Relaxed structures from a DFT study of an O vacancy in amorphous In-Zn oxide (In:Zn = 1:5)

They can include metastable forms and reference structures, such as a clean host or a free molecule. Learned potentials proposed many of the starting structures, and made any amorphous part.

A periodic cell (In12O77Zn60, charge +2), relaxed in r2SCAN:
149
Lattice="12.2209 0 0 0 12.2209 0 0 0 12.2209" pbc="T T T"
O 3.08 0.489 0.019
O 5.209 6.892 0.004
Zn 7.688 1.196 0.104
Zn 3.48 5.964 0.322
In 4.966 11.721 0.347
O 5.571 1.758 0.432
Zn 10.43 6.148 0.425
O 11.965 0.6 0.58
O 2.876 4.061 0.614
Zn 6.5 5.531 0.571
O 0.156 5.844 0.617
O 0.377 10.101 0.629
Zn 10.387 1.875 0.75
Zn 3.551 2.238 0.697
Zn 1.551 11.709 0.804
In 10.699 11.112 0.925
O 10.37 8.03 1.019
Zn 0.246 3.867 1.069
O 8.453 5.756 1.112
O 7.103 9.141 1.094
O 9.192 0.299 1.185
Zn 1.154 8.524 1.341
In 4.944 8.593 1.315
O 2.885 7.635 1.364
Zn 8.394 7.756 1.498
O 7.926 2.817 1.903
O 10.748 3.261 2.038
O 5.396 4.767 1.956
O 5.117 10.697 2.187
In 5.897 2.825 2.355
Zn 2.918 4.305 2.598
Zn 9.101 4.485 2.575
Zn 8.46 1.175 2.741
O 3.757 2.466 2.669
Zn 0.169 5.924 2.713
O 2.062 11.731 2.696
Zn 6.994 10.145 2.839
O 0.977 4.163 2.93
O 10.858 10.561 3.002
O 5.56 7.621 3.097
O 0.55 7.826 3.078
In 10.671 8.26 3.35
O 8.609 8.567 3.319
O 10.571 6.039 3.448
Zn 2.595 7.575 3.416
Zn 3.647 10.801 3.417
Zn 5.09 5.841 3.531
Zn 0.333 11.387 3.54
O 7.586 11.837 3.529
Zn 11.212 2.412 3.806
O 3.1 5.793 3.838
In 2.593 1.309 3.921
Zn 9.463 11.43 4.035
O 0.487 1.161 4.139
O 6.247 2.165 4.348
Zn 7.075 7.878 4.274
O 2.986 9.215 4.31
O 9.632 1.296 4.373
O 8.524 4.433 4.541
Zn 6.118 0.191 4.699
O 4.095 0.034 4.764
O 6.344 9.687 4.82
Zn 8.126 2.575 4.886
Zn 1.096 4.077 4.917
O 5.262 4.871 5.218
Zn 10.329 5.123 5.158
O 2.658 2.926 5.386
Zn 4.723 3.026 5.355
Zn 4.628 9.058 5.444
O 0.408 10.864 5.444
O 11.464 3.54 5.465
O 10.841 8.268 5.58
Zn 7.097 5.103 5.749
Zn 3.373 5.671 5.845
Zn 1.937 9.856 5.899
O 9.392 10.983 5.915
Zn 0.65 0.564 5.964
O 1.154 5.726 5.991
O 7.424 7.04 5.987
Zn 0.201 7.309 6.008
O 4.126 7.387 6.406
Zn 11.113 10.055 6.403
In 7.426 10.219 6.539
Zn 9.244 7.521 6.566
O 6.44 12.057 6.649
O 8.335 2.292 6.808
In 9.43 0.589 6.873
O 3.593 10.147 6.883
In 4.257 12.137 6.993
O 4.722 2.066 7.098
O 10.02 5.762 7.097
Zn 5.864 7.163 7.228
O 2.149 0.638 7.29
O 11.453 0.896 7.266
Zn 11.561 2.854 7.297
O 1.234 8.408 7.29
Zn 8.989 4.101 7.58
O 7.073 4.406 7.641
Zn 6.514 2.47 7.681
In 2.783 2.693 7.712
O 3.093 4.822 7.661
O 6.14 9.077 7.735
Zn 3.142 8.352 7.785
O 8.898 9.134 7.766
Zn 1.106 5.201 7.872
O 11.681 10.486 8.288
O 0.869 3.281 8.412
Zn 0.574 12.095 8.429
O 10.196 3.141 8.791
O 8.768 12.124 8.879
O 5.468 6.472 9.037
Zn 7.571 8.316 8.989
Zn 0.31 8.749 8.957
Zn 5.079 9.978 9.129
Zn 3.751 5.758 9.15
O 4.745 11.887 9.193
In 10.22 6.366 9.273
In 9.853 10.302 9.308
Zn 6.897 5.21 9.41
O 0.021 5.774 9.363
O 8.221 6.609 9.426
Zn 6.698 0.035 9.549
O 6.915 1.966 9.535
Zn 8.946 1.839 9.62
O 3.726 8.596 9.579
O 10.743 8.337 9.769
O 3.678 2.566 10.041
Zn 11.567 3.9 10.033
O 1.406 0.064 10.095
Zn 3.269 0.581 10.157
O 6.621 9.268 10.363
Zn 5.346 7.76 10.538
O 2.68 5.671 10.704
Zn 5.582 2.75 10.773
O 0.957 8.35 10.819
Zn 2.352 3.734 10.909
O 10.17 5.081 11.027
Zn 0.884 6.38 11.057
Zn 2.643 9.122 11.108
Zn 0.559 1.27 11.2
O 6.696 4.356 11.163
O 0.5 3.151 11.436
O 9.72 10.299 11.429
O 9.125 2.272 11.499
O 6.815 11.844 11.526
Zn 8.591 4.148 11.599
Zn 11.264 8.769 11.635
Zn 7.727 10.092 11.75
O 4.054 9.889 12.049

A periodic cell (In12O77Zn60, charge +2), relaxed in HSE06:
149
Lattice="12.2209 0 0 0 12.2209 0 0 0 12.2209" pbc="T T T"
O 3.089 0.475 0.027
O 5.204 6.894 0.004
Zn 7.681 1.211 0.122
Zn 3.467 5.975 0.316
O 5.566 1.761 0.447
Zn 10.429 6.147 0.431
In 4.957 11.708 0.354
O 11.959 0.596 0.577
O 2.878 4.063 0.621
Zn 6.486 5.52 0.565
O 0.155 5.852 0.614
O 0.365 10.104 0.629
Zn 3.565 2.236 0.7
Zn 10.377 1.867 0.751
Zn 1.544 11.713 0.814
In 10.701 11.114 0.928
O 10.376 8.027 1.018
Zn 0.247 3.879 1.064
O 8.454 5.739 1.108
O 7.106 9.133 1.096
O 9.195 0.285 1.172
Zn 1.128 8.516 1.343
In 4.953 8.587 1.312
O 2.879 7.652 1.356
Zn 8.409 7.757 1.506
O 7.907 2.782 1.891
O 10.744 3.264 2.025
O 5.414 4.75 1.965
O 5.111 10.69 2.182
In 5.894 2.818 2.363
Zn 2.907 4.291 2.604
Zn 9.082 4.459 2.569
Zn 8.457 1.148 2.731
O 3.758 2.458 2.676
Zn 0.16 5.93 2.713
O 2.059 11.735 2.702
Zn 6.983 10.135 2.842
O 0.969 4.168 2.931
O 10.854 10.566 2.999
O 5.571 7.62 3.086
O 0.544 7.834 3.085
O 8.62 8.554 3.323
Zn 2.599 7.584 3.401
In 10.67 8.256 3.363
Zn 3.644 10.807 3.414
Zn 5.081 5.843 3.519
O 10.575 6.055 3.458
Zn 0.331 11.387 3.55
O 7.586 11.82 3.533
Zn 11.219 2.409 3.799
O 3.099 5.799 3.827
In 2.598 1.305 3.92
O 0.506 1.166 4.139
Zn 9.466 11.438 4.052
O 9.636 1.296 4.333
O 6.26 2.164 4.344
Zn 7.082 7.876 4.278
O 2.992 9.219 4.311
O 8.524 4.418 4.535
Zn 6.121 0.195 4.702
O 4.091 0.042 4.763
O 6.352 9.675 4.831
Zn 8.151 2.556 4.892
Zn 1.088 4.08 4.917
O 5.26 4.873 5.213
Zn 10.325 5.115 5.152
O 2.66 2.925 5.373
Zn 4.734 3.027 5.351
O 11.461 3.534 5.462
Zn 4.626 9.066 5.452
O 0.405 10.863 5.45
O 10.837 8.27 5.585
Zn 7.096 5.096 5.745
Zn 3.377 5.678 5.839
Zn 1.942 9.862 5.894
O 9.384 11.003 5.934
Zn 0.64 0.559 5.96
O 1.149 5.73 5.987
O 7.423 7.03 5.988
Zn 0.207 7.322 6.019
O 4.123 7.393 6.409
Zn 11.106 10.057 6.409
In 7.42 10.223 6.54
Zn 9.237 7.517 6.579
O 6.428 12.046 6.647
O 8.352 2.266 6.81
In 9.432 0.572 6.929
O 3.596 10.164 6.882
In 4.258 12.144 6.991
O 4.717 2.066 7.098
O 10.025 5.76 7.097
Zn 5.858 7.17 7.227
O 2.155 0.639 7.275
O 11.45 0.891 7.265
Zn 11.558 2.846 7.299
O 1.231 8.423 7.296
Zn 8.995 4.096 7.581
O 7.082 4.385 7.633
Zn 6.521 2.456 7.684
In 2.772 2.694 7.659
O 3.096 4.813 7.656
O 6.146 9.08 7.729
Zn 3.141 8.371 7.777
O 8.897 9.157 7.766
Zn 1.11 5.189 7.863
O 11.672 10.495 8.301
O 0.884 3.273 8.38
Zn 0.581 12.102 8.429
O 10.196 3.135 8.794
O 8.783 12.12 8.905
O 5.469 6.471 9.039
Zn 7.574 8.329 8.985
Zn 0.31 8.765 8.968
Zn 5.074 9.976 9.12
Zn 3.767 5.724 9.152
O 4.743 11.886 9.188
In 10.227 6.374 9.268
In 9.857 10.3 9.314
Zn 6.909 5.223 9.392
O 0.015 5.77 9.35
O 8.236 6.613 9.365
O 6.915 1.96 9.54
Zn 6.681 0.04 9.584
Zn 8.941 1.841 9.637
O 3.728 8.596 9.573
O 10.741 8.336 9.764
Zn 11.553 3.914 10.036
O 1.408 0.088 10.09
O 3.691 2.572 10.081
Zn 3.271 0.599 10.159
O 6.627 9.272 10.357
Zn 5.348 7.765 10.536
O 2.68 5.673 10.699
Zn 5.591 2.756 10.786
O 0.957 8.354 10.829
Zn 2.353 3.739 10.918
O 10.163 5.106 11.014
Zn 0.883 6.383 11.04
O 6.707 4.367 11.149
Zn 2.659 9.109 11.105
Zn 0.547 1.274 11.202
O 0.495 3.157 11.426
O 9.725 10.301 11.427
O 9.119 2.285 11.506
Zn 8.596 4.161 11.615
Zn 11.254 8.783 11.632
O 6.799 11.849 11.551
Zn 7.719 10.098 11.756
O 4.071 9.876 12.052

A periodic cell (In12O77Zn60, charge +2), relaxed in r2SCAN:
149
Lattice="12.2209 0 0 0 12.2209 0 0 0 12.2209" pbc="T T T"
O 5.234 6.914 0.006
O 3.647 10.06 0.022
Zn 7.687 1.161 0.159
Zn 3.516 5.955 0.292
In 4.97 11.763 0.285
O 5.604 1.756 0.424
Zn 10.369 6.106 0.452
O 2.942 4.083 0.605
Zn 6.564 5.552 0.575
O 0.117 5.818 0.609
O 0.428 10.073 0.585
O 11.868 0.677 0.663
Zn 3.583 2.261 0.701
Zn 10.307 1.876 0.757
Zn 1.958 11.313 0.752
In 10.771 11.132 0.894
Zn 0.204 3.821 1.047
O 10.357 8.019 1.018
O 7.072 9.192 1.127
O 9.148 0.209 1.206
O 8.447 5.849 1.208
Zn 1.131 8.428 1.25
O 2.902 7.595 1.341
In 4.882 8.604 1.297
Zn 8.393 7.842 1.546
O 7.976 2.689 1.973
O 10.716 3.284 2.035
O 5.486 4.753 1.96
O 5.029 10.717 2.135
In 5.946 2.801 2.359
Zn 9.053 4.442 2.55
Zn 2.932 4.3 2.585
O 3.795 2.469 2.665
Zn 0.189 5.863 2.695
O 2.07 11.718 2.671
Zn 6.793 10.216 2.83
Zn 8.632 1.037 2.859
O 0.993 4.107 2.908
O 10.902 10.477 2.946
O 0.604 7.77 3.018
O 5.615 7.631 3.056
In 10.76 8.209 3.318
Zn 2.595 7.565 3.397
O 8.697 8.729 3.409
Zn 5.12 5.849 3.504
O 10.615 6.051 3.461
Zn 3.617 10.802 3.461
Zn 0.306 11.422 3.49
O 7.574 11.795 3.587
Zn 11.227 2.445 3.803
O 3.127 5.789 3.814
In 2.589 1.31 3.877
Zn 9.215 10.734 3.894
O 0.488 1.165 4.123
Zn 7.095 7.938 4.262
O 2.995 9.189 4.318
O 6.234 2.184 4.373
O 9.632 1.435 4.477
O 8.509 4.507 4.519
Zn 6.118 0.233 4.74
O 4.091 0.041 4.76
O 6.316 9.699 4.837
Zn 8.091 2.662 4.874
Zn 1.11 4.075 4.909
O 5.262 4.899 5.215
Zn 10.323 5.133 5.155
Zn 4.706 3.053 5.348
O 2.657 2.915 5.363
O 0.425 10.86 5.404
O 11.482 3.572 5.469
Zn 4.616 9.057 5.476
O 10.87 8.268 5.572
Zn 7.092 5.146 5.749
Zn 3.381 5.688 5.83
O 9.374 10.915 5.829
Zn 0.675 0.55 5.944
Zn 1.928 9.84 5.905
O 1.178 5.733 5.971
O 7.435 7.084 5.97
Zn 0.211 7.302 6.023
O 4.124 7.391 6.436
Zn 11.126 10.077 6.37
In 9.464 0.618 6.577
Zn 9.262 7.54 6.563
In 7.416 10.238 6.576
O 6.41 12.057 6.671
O 8.321 2.294 6.808
O 3.58 10.146 6.896
In 4.236 12.141 6.993
O 4.715 2.071 7.086
O 10.001 5.767 7.101
O 11.441 0.882 7.215
Zn 5.878 7.173 7.223
O 2.146 0.634 7.289
Zn 11.55 2.839 7.286
O 1.249 8.395 7.307
Zn 8.99 4.078 7.57
O 7.076 4.422 7.624
O 3.085 4.807 7.629
Zn 6.511 2.472 7.663
In 2.776 2.688 7.693
Zn 1.095 5.186 7.849
Zn 3.152 8.362 7.821
O 6.142 9.075 7.765
O 8.881 9.131 7.765
O 11.688 10.485 8.267
O 0.866 3.268 8.39
Zn 0.543 12.129 8.44
O 10.201 3.136 8.792
O 8.743 12.103 8.77
Zn 0.268 8.727 8.939
O 5.446 6.449 9.014
Zn 7.586 8.33 9.024
Zn 3.743 5.699 9.133
Zn 5.104 10.001 9.143
O 4.753 11.899 9.197
In 10.208 6.329 9.275
In 9.851 10.336 9.268
Zn 6.894 5.21 9.387
O 0.005 5.73 9.35
Zn 6.726 0.048 9.491
Zn 8.979 1.749 9.536
O 6.924 1.98 9.514
O 8.21 6.614 9.476
O 3.757 8.628 9.62
O 10.703 8.323 9.73
O 3.699 2.593 10.016
Zn 11.608 3.834 10.028
O 1.415 0.08 10.084
Zn 3.264 0.62 10.116
O 6.594 9.252 10.413
Zn 5.366 7.707 10.508
O 2.679 5.666 10.69
Zn 5.598 2.743 10.755
O 0.901 8.282 10.803
Zn 2.358 3.717 10.918
O 10.166 5.038 11.034
Zn 0.859 6.317 11.049
Zn 2.57 9.102 11.04
O 6.704 4.367 11.157
Zn 0.649 1.15 11.386
O 9.1 2.187 11.447
O 0.543 3.101 11.443
Zn 8.59 4.047 11.4
O 9.738 10.3 11.404
O 6.806 11.83 11.488
Zn 11.202 8.737 11.603
Zn 7.754 10.105 11.762
O 3.092 0.552 12.2

A periodic cell (In12O77Zn60, charge +2), relaxed in HSE06:
149
Lattice="12.2209 0 0 0 12.2209 0 0 0 12.2209" pbc="T T T"
O 5.229 6.92 0.006
O 3.664 10.049 0.026
Zn 7.69 1.158 0.175
Zn 3.506 5.964 0.285
In 4.964 11.753 0.301
O 5.61 1.751 0.447
Zn 10.365 6.109 0.455
O 11.861 0.665 0.637
O 2.954 4.084 0.612
Zn 6.555 5.547 0.57
O 0.112 5.824 0.604
O 0.425 10.079 0.583
Zn 3.602 2.259 0.705
Zn 10.304 1.863 0.757
Zn 1.955 11.32 0.758
In 10.774 11.131 0.892
Zn 0.196 3.833 1.047
O 10.361 8.021 1.016
O 7.074 9.178 1.126
O 9.158 0.2 1.208
O 8.449 5.834 1.206
O 2.901 7.609 1.337
Zn 1.118 8.43 1.254
In 4.888 8.596 1.299
Zn 8.405 7.837 1.553
O 7.965 2.665 1.985
O 10.711 3.276 2.03
O 5.508 4.739 1.97
O 5.029 10.705 2.133
In 5.943 2.796 2.366
Zn 9.027 4.415 2.544
Zn 2.919 4.288 2.59
O 3.793 2.462 2.672
Zn 0.18 5.876 2.689
O 2.069 11.721 2.674
Zn 6.785 10.197 2.833
Zn 8.625 1.013 2.861
O 0.983 4.119 2.907
O 10.9 10.478 2.939
O 0.6 7.783 3.022
O 5.625 7.633 3.051
In 10.762 8.21 3.326
Zn 2.597 7.572 3.387
O 8.705 8.72 3.411
Zn 5.113 5.849 3.494
O 10.623 6.073 3.476
Zn 3.615 10.804 3.457
Zn 0.308 11.417 3.495
O 7.573 11.772 3.584
Zn 11.226 2.438 3.806
O 3.128 5.793 3.805
In 2.594 1.306 3.875
Zn 9.214 10.713 3.905
O 0.504 1.167 4.118
Zn 7.099 7.935 4.272
O 3.002 9.192 4.32
O 6.238 2.175 4.367
O 9.63 1.424 4.474
O 8.508 4.497 4.519
Zn 6.117 0.226 4.734
O 4.082 0.045 4.76
Zn 8.097 2.654 4.879
Zn 1.1 4.081 4.906
O 6.326 9.689 4.852
O 5.262 4.897 5.21
Zn 10.32 5.128 5.15
Zn 4.714 3.051 5.342
O 2.656 2.914 5.35
O 0.423 10.858 5.407
O 11.477 3.566 5.469
Zn 4.615 9.065 5.485
O 10.867 8.271 5.575
Zn 7.09 5.143 5.752
Zn 3.387 5.694 5.825
O 9.367 10.923 5.84
Zn 0.664 0.544 5.937
Zn 1.935 9.847 5.899
O 1.172 5.737 5.969
O 7.432 7.075 5.976
Zn 0.217 7.315 6.032
O 4.122 7.397 6.441
Zn 11.123 10.078 6.376
In 9.471 0.619 6.567
Zn 9.256 7.541 6.574
In 7.411 10.245 6.582
O 6.398 12.046 6.661
O 8.329 2.278 6.809
O 3.583 10.163 6.896
In 4.239 12.148 6.992
O 4.708 2.071 7.086
O 10.003 5.768 7.105
O 11.435 0.877 7.207
Zn 5.871 7.182 7.229
O 2.149 0.637 7.273
Zn 11.546 2.831 7.291
O 1.245 8.411 7.312
In 2.762 2.69 7.636
Zn 8.992 4.075 7.574
O 7.081 4.407 7.622
O 3.085 4.798 7.625
Zn 6.513 2.462 7.672
Zn 1.098 5.176 7.843
Zn 3.149 8.378 7.813
O 6.147 9.081 7.763
O 8.879 9.152 7.768
O 11.682 10.495 8.278
O 0.877 3.261 8.364
Zn 0.552 12.134 8.437
O 10.2 3.131 8.794
O 8.746 12.095 8.783
Zn 0.266 8.743 8.948
O 5.443 6.447 9.019
Zn 7.592 8.343 9.024
Zn 3.759 5.659 9.136
Zn 5.096 9.998 9.136
O 4.755 11.897 9.19
O -0.001 5.73 9.339
In 10.212 6.341 9.27
In 9.853 10.344 9.268
Zn 6.902 5.225 9.376
O 8.222 6.619 9.432
Zn 6.72 0.051 9.52
Zn 8.976 1.741 9.54
O 6.924 1.975 9.52
O 3.754 8.629 9.614
O 10.7 8.326 9.725
Zn 11.596 3.851 10.027
O 1.422 0.108 10.076
Zn 3.274 0.64 10.119
O 3.717 2.603 10.059
O 6.596 9.255 10.406
Zn 5.364 7.713 10.505
O 2.678 5.667 10.686
Zn 5.612 2.75 10.77
O 0.9 8.29 10.812
Zn 2.362 3.723 10.931
O 10.159 5.061 11.019
Zn 0.858 6.324 11.034
Zn 2.583 9.095 11.041
O 6.719 4.376 11.147
Zn 0.633 1.169 11.368
O 0.536 3.114 11.436
Zn 8.601 4.049 11.408
O 9.741 10.306 11.398
O 9.094 2.189 11.452
O 6.789 11.828 11.512
Zn 11.194 8.752 11.597
Zn 7.745 10.105 11.768
O 3.111 0.541 12.207

A periodic cell (In12O77Zn60, charge +2), relaxed in r2SCAN:
149
Lattice="12.2209 0 0 0 12.2209 0 0 0 12.2209" pbc="T T T"
O 3.059 0.666 0.073
Zn 7.691 1.351 0.146
Zn 3.351 6.062 0.212
In 4.889 11.85 0.305
O 5.572 1.819 0.41
Zn 6.433 5.389 0.433
Zn 10.551 5.987 0.508
O 2.846 4.164 0.625
O 0.292 5.812 0.617
Zn 10.339 1.954 0.731
Zn 3.631 2.408 0.67
O 0.651 10.308 0.682
O 11.974 0.684 0.768
Zn 0.404 3.814 1.002
O 8.5 5.679 0.991
O 10.36 7.903 1.026
O 7.074 9.045 1.004
In 10.812 11.123 0.971
Zn 1.553 12.096 1.018
O 9.242 0.29 1.078
In 4.851 8.602 1.153
O 2.894 7.698 1.32
Zn 1.165 8.6 1.313
Zn 8.405 7.691 1.45
O 7.928 2.561 2.002
O 10.801 3.351 1.978
O 5.586 4.75 2.014
O 5.015 10.661 2.062
Zn 8.999 4.294 2.42
In 5.926 2.78 2.454
Zn 6.903 10.254 2.511
Zn 2.971 4.361 2.628
O 3.791 2.521 2.684
Zn 0.272 5.877 2.707
Zn 8.65 0.894 2.779
O 2.073 11.825 2.842
O 1.029 4.09 2.972
O 0.624 7.819 3.02
O 10.921 10.482 3.022
O 5.505 7.788 3.055
In 10.759 8.184 3.305
O 8.679 8.72 3.305
Zn 2.648 7.632 3.381
Zn 3.65 10.849 3.439
Zn 5.165 5.942 3.474
O 10.684 6.067 3.459
O 7.594 11.674 3.55
Zn 11.383 2.547 3.724
Zn 0.278 11.5 3.656
O 3.172 5.869 3.81
In 2.655 1.375 3.976
Zn 9.176 10.566 4.021
Zn 7.021 8.123 4.222
O 0.54 1.222 4.273
O 9.782 1.397 4.264
O 3.024 9.251 4.319
O 6.26 2.047 4.427
O 8.563 4.348 4.393
O 4.101 0.026 4.834
Zn 6.127 0.051 4.79
Zn 8.137 2.526 4.807
Zn 1.176 4.104 4.987
O 5.227 4.802 5.104
Zn 10.305 5.08 5.084
O 6.437 9.776 5.179
Zn 4.66 9.136 5.426
O 2.681 2.909 5.512
Zn 4.784 2.98 5.482
O 11.517 3.582 5.488
O 0.453 10.956 5.54
Zn 7.073 4.945 5.606
O 7.401 6.834 5.583
O 10.804 8.241 5.601
O 1.263 5.792 5.94
Zn 3.536 5.756 5.851
Zn 1.98 9.886 5.889
Zn 0.22 7.314 5.969
O 9.437 10.854 5.955
Zn 0.932 0.629 6.098
In 9.874 0.648 6.22
Zn 9.097 7.429 6.37
O 4.38 7.469 6.436
Zn 11.221 9.989 6.44
O 8.523 2.092 6.715
O 6.37 12.161 6.772
O 3.651 10.184 6.911
In 7.517 10.415 6.939
O 9.902 5.715 7.021
Zn 6.201 7.25 7.139
O 11.613 0.966 7.245
O 4.761 2.069 7.218
O 1.313 8.462 7.165
In 4.228 12.164 7.161
Zn 11.644 2.944 7.337
Zn 8.979 3.948 7.483
O 7.072 4.151 7.459
O 2.193 0.73 7.606
Zn 6.712 2.022 7.6
O 7.836 8.445 7.572
O 3.172 4.957 7.69
Zn 3.231 8.417 7.745
In 2.876 2.833 7.849
Zn 1.215 5.389 7.869
O 11.677 10.33 8.324
O 0.885 3.526 8.518
Zn 0.407 12.081 8.61
O 10.252 3.266 8.771
O 5.604 6.46 8.846
O 8.244 11.255 8.764
Zn 0.294 8.562 8.867
O 0.135 6.493 9.044
Zn 3.718 6.123 9.129
In 10.272 6.237 9.111
Zn 6.821 5.014 9.163
O 4.688 11.82 9.38
O 7.135 1.765 9.527
Zn 8.062 8.129 9.488
O 3.678 8.287 9.583
In 10.047 10.732 9.584
Zn 6.694 12.075 9.648
O 10.081 8.365 9.656
Zn 9.257 1.789 9.753
O 8.302 6.168 9.758
Zn 4.589 9.967 9.943
O 10.779 0.48 9.968
O 3.668 2.541 10.018
Zn 11.657 3.716 10.087
Zn 3.124 0.621 10.2
O 6.603 9.174 10.288
O 1.424 11.857 10.282
Zn 5.491 7.574 10.425
Zn 5.681 2.637 10.638
O 2.566 5.674 10.622
Zn 2.331 3.737 10.873
O 10.545 5.12 10.943
O 0.592 8.53 10.857
O 6.63 4.305 11.017
Zn 0.85 6.54 11.001
Zn 0.1 0.982 11.084
Zn 1.849 10.069 11.232
Zn 8.651 4.476 11.254
O 0.589 2.913 11.42
Zn 10.873 8.562 11.479
O 9.078 2.548 11.558
O 9.72 10.217 11.621
Zn 7.696 10.094 11.696
O 6.816 11.841 11.668
O 3.846 10.081 11.805
O 5.177 6.848 12.162

A periodic cell (In12O77Zn60, charge +2), relaxed in HSE06:
149
Lattice="12.2209 0 0 0 12.2209 0 0 0 12.2209" pbc="T T T"
O 3.069 0.656 0.072
Zn 7.691 1.341 0.155
Zn 3.355 6.068 0.204
In 4.885 11.838 0.303
O 5.574 1.809 0.42
Zn 6.43 5.385 0.432
Zn 10.544 5.995 0.506
O 2.873 4.162 0.62
O 0.283 5.814 0.614
Zn 10.329 1.945 0.74
Zn 3.64 2.396 0.68
O 0.649 10.308 0.674
O 11.969 0.674 0.761
Zn 0.382 3.822 1.001
O 8.507 5.671 0.992
O 10.362 7.909 1.023
O 7.076 9.051 1.023
In 10.815 11.124 0.971
Zn 1.552 12.094 1.017
O 9.246 0.278 1.083
In 4.863 8.592 1.157
O 2.904 7.712 1.316
Zn 1.165 8.602 1.315
Zn 8.416 7.701 1.463
O 7.917 2.539 2.01
O 10.794 3.345 1.98
O 5.613 4.737 2.022
O 4.995 10.653 2.051
Zn 8.981 4.273 2.416
In 5.924 2.775 2.453
Zn 2.959 4.35 2.625
Zn 6.859 10.235 2.552
O 3.793 2.515 2.69
Zn 0.266 5.884 2.701
Zn 8.64 0.871 2.779
O 2.065 11.841 2.842
O 1.023 4.095 2.968
O 0.624 7.83 3.017
O 5.529 7.78 3.045
O 10.918 10.486 3.013
In 10.768 8.185 3.312
O 8.695 8.703 3.32
Zn 2.653 7.635 3.371
Zn 3.634 10.859 3.432
Zn 5.16 5.934 3.465
O 10.698 6.086 3.477
O 7.587 11.662 3.558
Zn 11.383 2.543 3.73
Zn 0.275 11.506 3.665
O 3.174 5.869 3.799
In 2.655 1.378 3.975
Zn 9.17 10.55 4.021
Zn 7.034 8.097 4.237
O 0.555 1.227 4.28
O 9.777 1.391 4.257
O 3.032 9.254 4.314
O 6.262 2.059 4.419
O 8.56 4.347 4.393
O 4.094 0.037 4.825
Zn 6.121 0.074 4.795
Zn 8.143 2.527 4.804
Zn 1.171 4.104 4.987
O 5.224 4.807 5.109
Zn 10.303 5.077 5.08
O 6.446 9.757 5.176
Zn 4.659 9.144 5.431
O 2.681 2.906 5.504
Zn 4.776 2.984 5.476
O 11.513 3.579 5.49
O 0.458 10.958 5.54
Zn 7.067 4.942 5.613
O 7.405 6.824 5.605
O 10.807 8.249 5.602
O 1.255 5.793 5.938
Zn 3.542 5.764 5.853
Zn 1.984 9.885 5.882
Zn 0.228 7.326 5.98
O 9.435 10.873 5.953
Zn 0.936 0.625 6.107
In 9.877 0.655 6.201
Zn 9.099 7.429 6.383
O 4.378 7.481 6.444
Zn 11.219 9.999 6.436
O 8.529 2.082 6.707
O 6.36 12.144 6.768
O 3.651 10.204 6.901
In 7.522 10.422 6.924
O 9.908 5.72 7.032
Zn 6.197 7.26 7.146
O 11.602 0.959 7.229
O 4.762 2.068 7.214
O 1.31 8.477 7.173
In 4.229 12.173 7.162
Zn 11.648 2.933 7.341
Zn 8.99 3.948 7.48
O 7.087 4.143 7.464
O 2.208 0.744 7.602
Zn 6.716 2.037 7.606
O 7.832 8.466 7.562
O 3.167 4.951 7.692
Zn 3.232 8.447 7.743
In 2.884 2.834 7.845
Zn 1.21 5.377 7.861
O 11.65 10.33 8.328
O 0.892 3.518 8.508
Zn 0.371 12.081 8.62
O 10.254 3.261 8.769
O 5.607 6.454 8.85
O 8.236 11.231 8.765
Zn 0.268 8.56 8.868
O 0.121 6.487 9.034
Zn 3.723 6.118 9.124
In 10.267 6.245 9.117
Zn 6.832 5.024 9.164
O 4.686 11.814 9.37
O 7.132 1.757 9.529
Zn 8.068 8.142 9.471
O 3.699 8.284 9.569
In 10.034 10.74 9.585
Zn 6.693 12.072 9.647
O 8.307 6.181 9.747
O 10.087 8.366 9.655
Zn 9.264 1.792 9.754
O 10.787 0.473 9.954
O 3.664 2.544 10.017
Zn 4.61 9.963 9.955
Zn 11.657 3.727 10.081
Zn 3.129 0.619 10.189
O 6.612 9.165 10.304
O 1.421 11.867 10.275
Zn 5.495 7.57 10.423
Zn 5.685 2.637 10.643
O 2.564 5.678 10.622
Zn 2.333 3.74 10.882
O 10.541 5.129 10.934
O 0.592 8.53 10.855
O 6.639 4.303 11.015
Zn 0.851 6.543 10.986
Zn 0.103 0.984 11.086
Zn 1.844 10.078 11.227
Zn 8.656 4.468 11.265
O 0.58 2.92 11.418
Zn 10.875 8.578 11.477
O 9.077 2.536 11.559
O 9.73 10.232 11.616
Zn 7.69 10.096 11.715
O 6.8 11.838 11.67
O 3.849 10.082 11.8
O 5.182 6.852 12.166
